Relaxed point defects in Li2BeSiO4 (Pc)

Each is one defect in a periodic cell, named by the atoms that it adds and removes. Nearby atoms may have rearranged, and its site needn't be the most stable one. Unless it was free, the lattice is the bulk crystal's, which may come from another functional.

One O vacancy (Be16Li32O63Si16, charge +2), loosely relaxed in r2SCAN:
127
Lattice="-9.3822 0 -6.0738 9.3822 0 -6.0739 0 -9.8661 -6.0738" pbc="T T T"
O 1.656 -8.883 -15.37
O -3.05 -8.893 -15.319
O -0.405 -5.633 -14.967
Be 0.243 -9.129 -14.822
O -0.357 -8.091 -13.856
O 4.307 -8.06 -13.915
O -5.095 -8.091 -13.791
Li 2.4 -8.191 -13.683
Si 0.054 -6.498 -13.663
Li -2.322 -8.263 -13.634
O -3.021 -6.44 -13.463
O 1.674 -6.419 -13.491
Li 4.447 -9.164 -12.427
O 4.025 -5.872 -12.415
O -5.362 -5.917 -12.293
O -0.655 -5.934 -12.321
Be 2.415 -5.777 -12.189
Li -4.654 -9.078 -12.1
Li 0.058 -9.075 -12.082
Be -2.289 -5.821 -12.126
Li -0.018 -4.114 -12.145
O 2.16 -9.137 -11.968
O 1.945 -4.231 -11.951
O -7.456 -9.164 -11.921
O -2.691 -9.166 -11.94
O 6.472 -9.17 -11.943
O -2.717 -4.237 -11.942
O -7.426 -6.713 -10.79
O -2.692 -6.721 -10.804
O 2.134 -6.69 -10.81
O 6.465 -6.706 -10.824
O -2.725 -1.774 -10.808
O 1.985 -1.791 -10.795
Si 2.535 -8.25 -10.655
Si 6.07 -8.25 -10.694
Si -6.988 -8.277 -10.632
Si -2.256 -8.285 -10.627
Li -4.652 -6.544 -10.619
Li 0.043 -6.515 -10.604
Li 4.524 -6.122 -10.638
Si 2.391 -3.371 -10.629
Si -2.294 -3.349 -10.632
Li 0.013 -1.616 -10.63
O -5.376 -8.401 -10.454
O -0.621 -8.374 -10.452
O 4.281 -8.334 -10.507
O 4.017 -3.517 -10.46
O -5.388 -3.444 -10.447
O -0.67 -3.44 -10.443
O -2.989 -8.894 -9.303
O 1.818 -8.861 -9.338
O 1.671 -3.954 -9.289
O 6.36 -3.984 -9.305
O -7.728 -3.949 -9.285
O -3.017 -3.939 -9.299
Be -4.615 -8.995 -9.136
Be 0.106 -8.978 -9.135
Li 7.013 -5.788 -9.109
Li -6.989 -5.721 -9.101
Li -2.33 -5.737 -9.127
Li 2.333 -5.731 -9.054
Be 0.049 -4.053 -9.111
Be 4.74 -4.065 -9.089
Be -4.641 -4.043 -9.127
Li 2.397 -0.856 -9.123
Li -2.332 -0.807 -9.129
O -5.049 -5.627 -8.961
Be 4.729 -9.063 -8.874
O -0.367 -5.636 -8.888
O 4.29 -5.642 -8.853
O -5.104 -0.707 -8.88
O -0.369 -0.684 -8.89
O 4.329 -0.709 -8.893
O -0.333 -8.1 -7.806
O -5.074 -3.157 -7.786
O -0.389 -3.158 -7.781
O 4.316 -3.185 -7.79
O 8.983 -3.127 -7.762
Si -4.626 -6.497 -7.652
Li -2.336 -8.279 -7.589
Li 2.337 -8.261 -7.555
Si 0.051 -6.524 -7.582
Li 2.352 -3.354 -7.573
Li 7.032 -3.364 -7.583
Li -7.047 -3.321 -7.574
Li -2.363 -3.335 -7.591
Si -4.648 -1.6 -7.571
Si 0.048 -1.611 -7.574
Si 4.758 -1.63 -7.605
Si 4.738 -6.513 -7.548
O -3.009 -6.438 -7.434
O 1.67 -6.421 -7.377
O -7.727 -1.474 -7.375
O -3.024 -1.473 -7.412
O 1.667 -1.467 -7.415
O 6.374 -1.507 -7.414
O 4.025 -1.079 -6.257
O -0.657 -0.983 -6.254
O 8.678 -0.916 -6.261
Li 0.051 -9.071 -6.238
O -0.699 -5.99 -6.226
O -5.363 -0.99 -6.241
Be -2.335 -5.84 -6.085
Be 2.403 -5.81 -6.056
Li -4.676 -4.082 -6.129
Li -0.046 -4.107 -6.119
Li 4.697 -4.118 -6.057
Be -2.295 -0.888 -6.062
Be 2.418 -0.935 -6.067
Be 7.04 -0.896 -6.061
Be -6.989 -0.896 -6.047
O -2.72 -4.252 -5.883
O 1.925 -4.246 -5.853
O -2.711 -1.803 -4.743
O 1.946 -1.78 -4.746
Li 0.167 -6.081 -4.56
Si -2.301 -3.376 -4.56
Si 2.373 -3.352 -4.551
Li -4.683 -1.633 -4.536
Li -0.019 -1.633 -4.534
Li 4.691 -1.637 -4.53
O -0.676 -3.492 -4.375
Be 0.03 -4.02 -3
Li -2.328 -0.827 -3.048
Li 2.309 -0.845 -3.031
O -0.329 -0.684 -2.844
Si 0.036 -1.562 -1.508

One O vacancy (Be16Li32O63Si16), loosely relaxed in r2SCAN:
127
Lattice="-9.3822 0 -6.0738 9.3822 0 -6.0739 0 -9.8661 -6.0738" pbc="T T T"
O -0.674 -8.372 -16.516
O -3.015 -8.874 -15.362
O 1.68 -8.88 -15.373
Be 0.084 -8.971 -15.24
O -0.375 -5.65 -14.984
O 4.321 -8.089 -13.851
Si 0.018 -6.666 -13.707
Li 2.358 -8.261 -13.646
Li -2.414 -8.245 -13.644
O 1.665 -6.451 -13.478
O -3.039 -6.414 -13.484
O -0.685 -5.981 -12.349
O 4.011 -5.921 -12.334
Be 2.369 -5.831 -12.155
Li -0.007 -4.186 -12.189
Li -4.693 -9.051 -12.146
Li 0.024 -9.056 -12.08
Li 4.692 -9.049 -12.147
Be -2.287 -5.831 -12.149
O -7.416 -9.164 -11.941
O -2.713 -9.155 -11.946
O 1.969 -9.165 -11.934
O 6.661 -9.162 -11.936
O -2.717 -4.236 -11.948
O 1.959 -4.235 -11.943
O -7.414 -6.711 -10.815
O -2.732 -6.714 -10.806
O 1.967 -6.714 -10.802
O 6.654 -6.709 -10.812
O -2.713 -1.782 -10.809
O 1.965 -1.779 -10.809
Si -6.982 -8.275 -10.637
Si -2.297 -8.278 -10.624
Si 2.395 -8.28 -10.62
Si 7.079 -8.274 -10.626
Li -4.696 -6.521 -10.614
Li -0.002 -6.529 -10.629
Li 4.68 -6.522 -10.616
Si -2.291 -3.356 -10.635
Si 2.387 -3.354 -10.632
Li -0.004 -1.604 -10.617
O -0.669 -3.454 -10.452
O -5.364 -8.381 -10.444
O -0.676 -8.382 -10.428
O 4.018 -8.382 -10.441
O -5.365 -3.449 -10.446
O 4.011 -3.447 -10.445
O -3.017 -8.888 -9.296
O 1.677 -8.886 -9.289
O -7.707 -3.946 -9.293
O -3.015 -3.949 -9.3
O 1.672 -3.943 -9.291
O 6.359 -3.947 -9.296
Be -4.641 -8.983 -9.103
Be 0.049 -8.984 -9.093
Be 4.734 -8.981 -9.101
Li -7.073 -5.752 -9.089
Li -2.35 -5.746 -9.112
Li 2.333 -5.743 -9.114
Li 7.054 -5.741 -9.101
Be -4.645 -4.052 -9.106
Be 0.047 -4.043 -9.108
Be 4.732 -4.048 -9.106
Li -2.356 -0.809 -9.107
Li 2.36 -0.819 -9.112
O -5.077 -5.634 -8.905
O -0.383 -5.627 -8.902
O 4.295 -5.63 -8.907
O -5.065 -0.701 -8.903
O 4.315 -0.702 -8.904
O -0.386 -0.639 -8.874
O -0.379 -8.082 -7.771
O 4.309 -8.085 -7.773
O -5.064 -3.152 -7.776
O 4.313 -3.151 -7.774
O 9.004 -3.154 -7.773
O -0.385 -3.121 -7.789
Li -2.351 -8.264 -7.578
Li 2.341 -8.265 -7.577
Si -4.649 -6.514 -7.593
Si 0.044 -6.511 -7.592
Si 4.723 -6.509 -7.595
Li -7.04 -3.343 -7.576
Li -2.352 -3.332 -7.581
Li 2.346 -3.332 -7.578
Li 7.042 -3.341 -7.581
Si -4.641 -1.583 -7.589
Si 0.051 -1.559 -7.582
Si 4.742 -1.583 -7.589
O -3.025 -6.414 -7.406
O 1.667 -6.414 -7.407
O -7.71 -1.487 -7.403
O -3.017 -1.478 -7.401
O 1.674 -1.474 -7.408
O 6.364 -1.483 -7.403
O -0.676 -5.911 -6.26
O 4.01 -5.914 -6.258
O -5.36 -0.983 -6.255
O 4.024 -0.982 -6.255
O 8.715 -0.979 -6.254
O -0.662 -0.967 -6.243
Li -0.001 -9.047 -6.084
Be -2.303 -5.811 -6.068
Be 2.386 -5.81 -6.067
Li -4.701 -4.123 -6.074
Li -0.008 -4.11 -6.076
Li 4.696 -4.121 -6.075
Be -6.99 -0.887 -6.065
Be -2.295 -0.88 -6.061
Be 2.399 -0.883 -6.061
Be 7.088 -0.884 -6.064
O -2.729 -4.226 -5.87
O 1.957 -4.227 -5.869
O -2.718 -1.777 -4.736
O 1.97 -1.78 -4.738
Si -2.298 -3.351 -4.554
Si 2.393 -3.352 -4.554
Li -0.001 -6.507 -4.536
Li -4.689 -1.603 -4.54
Li 0.002 -1.611 -4.524
Li 4.694 -1.602 -4.54
O -0.677 -3.454 -4.365
Be 0.046 -4.076 -3.016
Li -2.341 -0.816 -3.033
Li 2.346 -0.819 -3.034
O -0.377 -0.702 -2.824
Si 0.049 -1.588 -1.513

One O vacancy (Be16Li32O63Si16, charge -2), loosely relaxed in r2SCAN:
127
Lattice="-9.3822 0 -6.0738 9.3822 0 -6.0739 0 -9.8661 -6.0738" pbc="T T T"
O -3.068 -8.859 -15.403
Be 0.361 -8.963 -15.221
O 1.969 -9.058 -15.012
O -0.38 -5.614 -15
O -0.348 -8.08 -13.924
O 4.357 -8.073 -13.802
Li -2.339 -8.271 -13.73
Si 0.051 -6.518 -13.705
Li 2.444 -8.216 -13.521
O -3.019 -6.403 -13.522
O 1.668 -6.391 -13.478
O -0.677 -5.935 -12.358
O 4.007 -5.899 -12.334
Li -0.032 -9.032 -12.195
Be -2.313 -5.83 -12.164
Li -0.003 -4.131 -12.166
Li 4.666 -9.056 -12.126
Li -5.028 -9.022 -12.109
Be 2.383 -5.808 -12.144
O -7.27 -9.193 -12.021
O -2.728 -9.157 -11.982
O 6.523 -9.207 -11.98
O -2.703 -4.228 -11.956
O 1.926 -9.186 -11.916
O 1.964 -4.229 -11.941
O 6.525 -6.677 -10.862
O -2.741 -6.707 -10.845
O 1.936 -6.716 -10.818
O -7.249 -6.606 -10.763
O -2.711 -1.787 -10.802
O 1.985 -1.789 -10.814
Si -2.341 -8.281 -10.658
Si 7.14 -8.266 -10.687
Si 2.347 -8.292 -10.614
Li -4.996 -6.61 -10.614
Li 4.657 -6.568 -10.628
Li -0.042 -6.541 -10.62
Si -2.281 -3.351 -10.639
Si 2.4 -3.351 -10.63
Li 0.037 -1.557 -10.617
Si -7.307 -8.332 -10.503
O -0.658 -3.455 -10.457
O -5.504 -8.414 -10.39
O -0.71 -8.386 -10.444
O 3.958 -8.394 -10.442
O -5.359 -3.442 -10.445
O 4.022 -3.448 -10.448
O -3.059 -8.866 -9.324
O 1.631 -8.869 -9.275
O -3.001 -3.962 -9.313
O 1.682 -3.957 -9.296
O -7.7 -3.93 -9.283
O 6.376 -3.939 -9.315
Li 7.032 -5.786 -9.186
Li -2.279 -0.724 -9.155
Be -4.74 -8.969 -9.127
Be 0.003 -8.968 -9.081
Be 4.736 -8.968 -9.121
Li -2.372 -5.768 -9.143
Li 2.331 -5.759 -9.101
Li -7.024 -5.738 -9.101
Be -4.627 -4.061 -9.116
Be 0.047 -4.052 -9.105
Be 4.748 -4.056 -9.117
Li 2.45 -0.912 -9.06
O -5.066 -5.622 -8.891
O -0.388 -5.632 -8.894
O 4.302 -5.629 -8.939
O -5.087 -0.703 -8.902
O -0.308 -0.687 -8.931
O 4.381 -0.75 -8.902
O -0.405 -8.074 -7.763
O 4.286 -8.063 -7.8
O -5.036 -3.162 -7.794
O 4.331 -3.178 -7.77
O -0.387 -3.148 -7.795
O 9 -3.141 -7.771
Li -2.4 -8.273 -7.557
Li 2.316 -8.241 -7.554
Si -4.629 -6.503 -7.584
Si 0.029 -6.513 -7.565
Si 4.74 -6.508 -7.623
Li 2.366 -3.369 -7.567
Li 7.052 -3.356 -7.592
Li -7.017 -3.326 -7.579
Li -2.336 -3.335 -7.601
Si -4.615 -1.587 -7.61
Si 0.068 -1.579 -7.615
Si 4.765 -1.608 -7.581
O -3.01 -6.371 -7.427
O 1.653 -6.396 -7.391
O 1.681 -1.564 -7.368
O -7.714 -1.51 -7.411
O -2.992 -1.48 -7.449
O 6.385 -1.537 -7.389
O 4.037 -5.871 -6.31
O -5.329 -1.056 -6.259
O -0.664 -0.975 -6.285
O 4.017 -1.008 -6.26
O -0.675 -5.91 -6.228
O 8.715 -0.96 -6.241
Li -4.672 -4.113 -6.075
Li 0.009 -4.125 -6.06
Li 4.713 -4.126 -6.064
Be -6.964 -0.875 -6.077
Be -2.298 -0.859 -6.1
Be 2.388 -0.899 -6.066
Be 7.07 -0.853 -6.059
Be -2.315 -5.819 -6.046
Be 2.41 -5.811 -6.035
O -2.708 -4.197 -5.883
O 1.97 -4.199 -5.87
Li 0.018 -8.995 -5.841
O -2.709 -1.76 -4.756
O 1.975 -1.766 -4.71
Si -2.284 -3.327 -4.568
Li 0.045 -6.732 -4.508
Si 2.398 -3.34 -4.549
Li -4.67 -1.577 -4.546
Li -0.002 -1.562 -4.545
Li 4.712 -1.576 -4.536
O -0.663 -3.415 -4.368
Be 0.053 -4.04 -3.035
Li -2.393 -0.791 -3.029
Li 2.34 -0.796 -3.011
O -0.403 -0.694 -2.817
Si 0.042 -1.564 -1.501

One O vacancy (Be16Li32O63Si16, charge -1, atomic moments summing to 0.4 μB), loosely relaxed in r2SCAN:
127
Lattice="-9.3822 0 -6.0738 9.3822 0 -6.0739 0 -9.8661 -6.0738" pbc="T T T"
O 1.575 -8.884 -15.357
O -3.095 -8.894 -15.333
Be -0.073 -8.968 -15.212
O -0.354 -5.633 -14.986
O -0.418 -8.073 -13.844
O 4.306 -8.095 -13.822
Li -2.39 -8.277 -13.658
Li 2.33 -8.28 -13.677
Si 0.042 -6.515 -13.666
O -3.014 -6.417 -13.495
O 1.666 -6.423 -13.47
O -0.678 -5.914 -12.331
O 4.025 -5.937 -12.3
O -0.638 -0.996 -12.325
Li -0.027 -9.045 -12.159
Li -4.835 -9.049 -12.116
Li 4.781 -9.046 -12.095
Be -2.313 -5.82 -12.147
Be 2.393 -5.83 -12.128
Li 0.004 -4.124 -12.149
O -7.33 -9.209 -12.046
O 1.933 -9.162 -11.953
O -2.774 -9.176 -11.946
O 6.753 -9.169 -11.883
O -2.717 -4.229 -11.945
O 1.979 -4.238 -11.939
O 6.771 -6.75 -10.77
O -2.756 -6.714 -10.827
O 1.941 -6.717 -10.811
O -7.27 -6.565 -10.779
O -2.719 -1.793 -10.808
O 1.968 -1.787 -10.821
Si -7.21 -8.237 -10.69
Si -2.348 -8.286 -10.639
Si 2.371 -8.286 -10.642
Li -4.847 -6.569 -10.613
Li 4.79 -6.601 -10.609
Li -0.025 -6.543 -10.613
Si -2.289 -3.358 -10.626
Si 2.401 -3.349 -10.628
Li 0.009 -1.595 -10.612
O -0.72 -8.398 -10.452
Si 7.278 -8.347 -10.493
O -5.521 -8.398 -10.42
O 3.985 -8.397 -10.446
O -0.666 -3.455 -10.445
O -5.36 -3.448 -10.435
O 4.023 -3.443 -10.437
O -3.073 -8.869 -9.304
O 1.649 -8.885 -9.309
O -3.004 -3.965 -9.295
O 1.683 -3.951 -9.295
O -7.7 -3.934 -9.3
O 6.381 -3.945 -9.282
Be -4.729 -8.964 -9.13
Be 0.026 -8.977 -9.112
Be 4.712 -8.984 -9.098
Li -2.363 -5.776 -9.102
Li 7.069 -5.764 -9.119
Li -7.012 -5.73 -9.082
Li 2.358 -5.75 -9.123
Be -4.631 -4.066 -9.099
Be 0.053 -4.057 -9.102
Be 4.752 -4.049 -9.106
Li -2.364 -0.799 -9.116
Li 2.331 -0.77 -9.139
O -5.053 -5.639 -8.873
O -0.377 -5.635 -8.912
O 4.331 -5.635 -8.938
O -5.096 -0.721 -8.888
O -0.409 -0.72 -8.91
O 4.294 -0.706 -8.901
O -0.381 -8.07 -7.8
O 4.281 -8.064 -7.778
O -5.055 -3.178 -7.775
O -0.373 -3.152 -7.778
O 9.001 -3.16 -7.78
O 4.334 -3.145 -7.771
Li 2.34 -8.246 -7.603
Si -4.636 -6.532 -7.565
Si 0.058 -6.507 -7.586
Si 4.747 -6.507 -7.612
Li -2.338 -3.364 -7.569
Li -7.02 -3.348 -7.581
Li 2.358 -3.31 -7.592
Li 7.036 -3.32 -7.572
Si -4.634 -1.606 -7.591
Si 0.041 -1.578 -7.595
Si 4.741 -1.568 -7.587
Li -2.344 -8.283 -7.537
O -3.015 -6.438 -7.372
O 1.683 -6.395 -7.412
O -7.699 -1.526 -7.424
O -3.013 -1.511 -7.413
O 1.665 -1.473 -7.416
O 6.364 -1.455 -7.395
O -0.654 -5.866 -6.275
O 4.043 -5.867 -6.298
O -0.683 -0.979 -6.261
O 4.02 -0.972 -6.251
O -5.341 -1.041 -6.245
Li 0.055 -9.024 -6.108
Be 2.425 -5.767 -6.077
Li -4.686 -4.136 -6.059
Li 0.019 -4.096 -6.082
Li 4.707 -4.105 -6.071
Be -6.965 -0.904 -6.087
Be -2.317 -0.885 -6.072
Be 2.388 -0.87 -6.074
Be -2.268 -5.854 -6.025
Be 7.116 -0.864 -6.042
O 1.981 -4.18 -5.896
O -2.73 -4.25 -5.845
O -2.719 -1.784 -4.734
O 1.975 -1.763 -4.735
Li 0.075 -6.517 -4.594
Si 2.4 -3.335 -4.561
Si -2.291 -3.354 -4.55
Li -4.688 -1.594 -4.529
Li -0.002 -1.588 -4.543
Li 4.697 -1.589 -4.533
O -0.666 -3.443 -4.373
Be 0.058 -4.051 -3.035
Li -2.362 -0.793 -3.034
Li 2.34 -0.809 -3.03
O -0.386 -0.703 -2.823
Si 0.059 -1.594 -1.52

One O vacancy (Be40Li80O159Si40, charge +1, atomic moments summing to 0.4 μB), loosely relaxed in r2SCAN:
319
Lattice="9.3822 9.8661 6.0738 9.3822 -9.8661 6.0738 14.0733 0 -6.074" pbc="T T T"
O 16.041 -1.782 -4.736
O 11.078 0.98 -3.213
O 15.705 0.992 -3.23
Li 16.45 -0.846 -3.051
Li 11.708 -0.834 -3.035
Be 9.41 0.877 -3.021
O 9.012 -0.702 -2.829
O 13.696 -0.696 -2.81
O 18.383 -0.7 -2.832
O 18.388 4.226 -2.831
Be 14.254 0.764 -2.738
O 13.688 -3.168 -1.698
O 18.388 -3.149 -1.703
O 9.015 1.778 -1.703
O 13.684 1.782 -1.715
O 18.395 1.78 -1.703
Li 11.712 -3.348 -1.498
Li 16.427 -3.345 -1.503
Li 21.107 -3.323 -1.513
Si 9.432 -1.586 -1.513
Si 14.121 -1.614 -1.493
Si 18.815 -1.58 -1.518
Li 11.697 1.603 -1.482
Li 16.475 1.618 -1.475
Li 21.114 1.596 -1.503
Si 14.126 3.363 -1.511
Si 18.822 3.351 -1.516
Li 21.106 6.52 -1.509
O 20.438 -6.417 -1.329
O 11.056 -1.483 -1.329
O 15.742 -1.478 -1.342
O 20.437 -1.477 -1.335
O 15.746 3.435 -1.337
O 20.443 3.45 -1.332
O 18.099 -5.915 -0.184
O 22.79 -5.918 -0.19
O 4.013 -0.975 -0.184
O 8.714 -0.981 -0.183
O 13.404 -0.987 -0.177
O 18.088 -0.981 -0.187
O 22.785 -0.986 -0.185
O 13.402 3.941 -0.178
O 18.09 3.945 -0.187
O 22.785 3.947 -0.182
O 22.793 8.878 -0.179
Be 16.468 -5.814 0.005
Be 21.163 -5.795 -0.017
Li 14.072 -4.136 0.011
Li 18.762 -4.112 -0.004
Be 2.391 -0.891 0.008
Be 7.086 -0.88 0.009
Be 11.77 -0.884 0.016
Be 16.467 -0.881 0.011
Be 21.161 -0.879 0.006
Li 4.701 0.815 0.001
Li 9.38 0.815 0.009
Li 18.776 0.812 0.004
Li 23.455 0.814 0.002
Be 21.161 4.048 0.011
Be 11.769 4.053 0.015
Be 16.468 4.052 0.013
Li 18.762 5.744 0.001
Li 23.454 5.738 0.001
Li 14.067 5.755 0.008
Li 14.068 0.803 0.063
O 11.348 -4.232 0.209
O 16.041 -4.229 0.206
O 20.735 -4.227 0.202
O 1.922 0.706 0.213
O 6.66 0.706 0.207
O 11.353 0.704 0.213
O 16.033 0.708 0.2
O 20.733 0.703 0.207
O 16.036 5.633 0.204
O 20.73 5.636 0.206
O 16.054 -6.709 1.338
O 20.748 -6.691 1.346
O 25.394 -6.711 1.339
O 6.662 -1.776 1.335
O 11.352 -1.78 1.336
O 16.041 -1.779 1.33
O 20.738 -1.778 1.335
O 25.418 -1.783 1.337
O 6.659 3.156 1.335
O 11.349 3.155 1.337
O 16.039 3.152 1.332
O 20.733 3.152 1.336
O 25.424 3.152 1.338
O 20.74 8.085 1.336
Si 16.474 -8.28 1.522
Si 21.106 -8.267 1.511
Li 14.077 -6.533 1.535
Li 18.737 -6.51 1.537
Li 23.528 -6.251 1.514
Si 11.775 -3.351 1.521
Si 7.085 -3.347 1.516
Si 16.468 -3.348 1.52
Si 21.159 -3.346 1.518
Li 4.699 -1.6 1.529
Li 9.381 -1.597 1.535
Li 18.765 -1.595 1.534
Li 23.452 -1.594 1.532
Si 2.377 1.592 1.51
Si 7.088 1.587 1.52
Si 11.772 1.586 1.53
Si 16.467 1.583 1.521
Si 21.161 1.584 1.52
Li 4.701 3.338 1.534
Li 9.381 3.338 1.539
Li 14.072 3.339 1.549
Li 18.765 3.334 1.535
Li 23.456 3.329 1.533
Si 16.465 6.513 1.519
Si 21.158 6.51 1.521
Li 23.466 8.24 1.528
Li 18.758 8.256 1.533
Li 14.071 -1.608 1.55
O 18.102 -8.379 1.707
O 13.398 -3.454 1.706
O 22.783 -3.465 1.702
O 8.709 -3.447 1.7
O 18.091 -3.449 1.703
O 3.992 1.482 1.71
O 8.709 1.486 1.707
O 13.395 1.488 1.716
O 18.089 1.48 1.699
O 22.783 1.481 1.707
O 13.398 6.417 1.708
O 18.088 6.413 1.703
O 22.782 6.417 1.709
O 6.359 0.987 2.849
O 15.759 -8.882 2.855
O 25.126 -3.955 2.853
O 6.367 -3.945 2.852
O 11.057 -3.949 2.855
O 15.748 -3.946 2.853
O 20.44 -3.946 2.851
O 11.055 0.983 2.86
O 15.744 0.981 2.851
O 20.436 0.985 2.852
O 25.132 0.982 2.855
O 11.056 5.918 2.855
O 15.746 5.917 2.854
O 20.438 5.917 2.855
O 25.129 5.919 2.856
Li 7.03 -5.744 3.026
Li 11.733 -5.745 3.03
Li 16.414 -5.743 3.042
Be 14.121 -4.051 3.047
Be 4.742 -4.047 3.043
Be 9.43 -4.043 3.037
Be 18.81 -4.045 3.046
Li 7.038 -0.811 3.033
Li 11.726 -0.816 3.041
Li 16.418 -0.816 3.04
Li 21.108 -0.81 3.039
Li 25.801 -0.814 3.036
Be 4.741 0.881 3.046
Be 9.429 0.884 3.048
Be 18.81 0.882 3.043
Be 23.505 0.881 3.044
Li 7.041 4.12 3.036
Li 11.726 4.119 3.042
Li 16.417 4.118 3.039
Li 21.107 4.112 3.038
Li 25.8 4.114 3.036
Be 9.43 5.811 3.043
Be 14.119 5.817 3.048
Be 18.809 5.811 3.042
Be 23.504 5.801 3.041
Li 16.415 9.044 3.038
Li 21.096 -5.728 3.062
Li 25.826 -5.735 3.05
Be 23.502 -4.033 3.056
Be 14.118 0.881 3.054
O 8.999 -5.629 3.237
O 13.695 -5.638 3.247
O 18.388 -5.636 3.245
O 9.001 -0.699 3.241
O 13.692 -0.705 3.247
O 18.385 -0.704 3.241
O 23.076 -0.706 3.244
O 27.772 -0.704 3.246
O 9.003 4.23 3.246
O 13.691 4.232 3.249
O 18.385 4.229 3.243
O 23.077 4.225 3.244
O 27.771 4.233 3.243
O 23.066 -5.636 3.252
O 13.703 -8.089 4.376
O 13.696 -3.156 4.373
O 18.391 -3.153 4.371
O 23.079 -3.151 4.373
O 27.772 -3.158 4.372
O 9.001 -3.147 4.363
O 9.004 1.778 4.375
O 13.696 1.78 4.377
O 18.386 1.779 4.37
O 23.082 1.775 4.374
O 27.777 1.78 4.374
O 9.001 6.706 4.377
O 13.695 6.715 4.377
O 18.388 6.713 4.37
Si 9.435 -6.51 4.541
Li 11.744 -8.269 4.555
Li 16.418 -8.267 4.574
Si 14.124 -6.518 4.559
Si 18.812 -6.514 4.56
Li 11.729 -3.331 4.569
Li 16.42 -3.332 4.571
Li 21.104 -3.324 4.574
Li 25.801 -3.33 4.572
Si 9.431 -1.579 4.553
Si 14.121 -1.586 4.56
Si 18.813 -1.582 4.556
Si 23.505 -1.58 4.559
Si 28.198 -1.59 4.555
Li 11.727 1.598 4.576
Li 16.417 1.598 4.569
Li 21.11 1.597 4.57
Li 25.798 1.599 4.566
Si 9.432 3.347 4.558
Si 14.122 3.349 4.561
Si 18.813 3.348 4.555
Si 23.506 3.344 4.557
Si 28.197 3.351 4.555
Li 11.73 6.524 4.569
Li 16.415 6.53 4.571
Si 9.431 8.271 4.552
Si 14.121 8.284 4.559
O 11.056 -6.421 4.738
O 15.745 -6.417 4.746
O 20.436 -6.419 4.745
O 11.053 -1.486 4.742
O 15.744 -1.485 4.742
O 20.436 -1.48 4.742
O 25.128 -1.483 4.744
O 29.822 -1.486 4.744
O 11.054 3.449 4.744
O 20.436 3.449 4.743
O 25.129 3.449 4.743
O 15.745 3.45 4.741
O 11.053 8.382 4.744
O 15.743 8.387 4.746
Li 9.392 -9.086 5.927
O 13.398 -5.924 5.894
O 18.096 -5.917 5.894
O 13.401 -0.987 5.894
O 18.094 -0.984 5.89
O 22.788 -0.982 5.893
O 27.482 -0.99 5.891
O 18.093 3.948 5.888
O 22.786 3.943 5.891
O 13.402 3.95 5.893
Li 9.375 -4.082 6.042
Be 11.779 -5.81 6.068
Be 16.468 -5.812 6.083
Li 14.077 -4.118 6.072
Li 18.763 -4.114 6.075
Be 11.775 -0.884 6.082
Be 16.466 -0.883 6.079
Be 21.159 -0.88 6.082
Be 25.852 -0.885 6.082
Be 30.549 -0.912 6.078
Li 14.07 0.813 6.075
Li 18.765 0.815 6.067
Li 23.459 0.816 6.077
Li 28.111 0.81 6.058
Be 11.776 4.048 6.083
Be 21.158 4.047 6.082
Be 16.466 4.05 6.08
Li 14.074 5.746 6.074
Li 18.761 5.744 6.073
O 11.337 -4.237 6.284
O 16.041 -4.23 6.28
O 20.733 -4.23 6.282
O 11.348 0.7 6.283
O 16.037 0.701 6.277
O 20.733 0.704 6.282
O 25.437 0.704 6.282
O 30.145 0.705 6.269
O 11.345 5.636 6.281
O 16.039 5.636 6.28
O 16.041 -1.78 7.409
O 20.733 -1.779 7.409
O 25.428 -1.782 7.408
O 16.043 3.153 7.409
O 20.735 3.153 7.412
Si 11.774 -3.35 7.593
Si 16.47 -3.349 7.592
Si 21.157 -3.348 7.596
Li 14.072 -1.6 7.606
Li 18.763 -1.598 7.603
Li 23.456 -1.598 7.609
Si 11.776 1.583 7.595
Si 16.466 1.583 7.587
Si 21.162 1.584 7.593
Li 14.072 3.332 7.604
Li 18.764 3.334 7.598
Si 11.777 6.512 7.594
O 13.396 -3.458 7.777
O 18.092 -3.449 7.78
O 13.399 1.482 7.78
O 18.09 1.481 7.772
O 22.785 1.484 7.783
O 13.4 6.42 7.78
O 15.747 -3.949 8.924
O 15.75 0.983 8.922
O 20.441 0.982 8.926
Be 14.123 -4.052 9.116
Li 16.414 -0.817 9.104
Li 21.114 -0.818 9.106
Be 14.123 0.882 9.113
Be 18.815 0.882 9.1
Be 23.509 0.881 9.118
O 18.384 -0.701 9.323
O 23.079 -0.701 9.319
O 18.382 1.789 10.432
Li 16.415 1.61 10.614
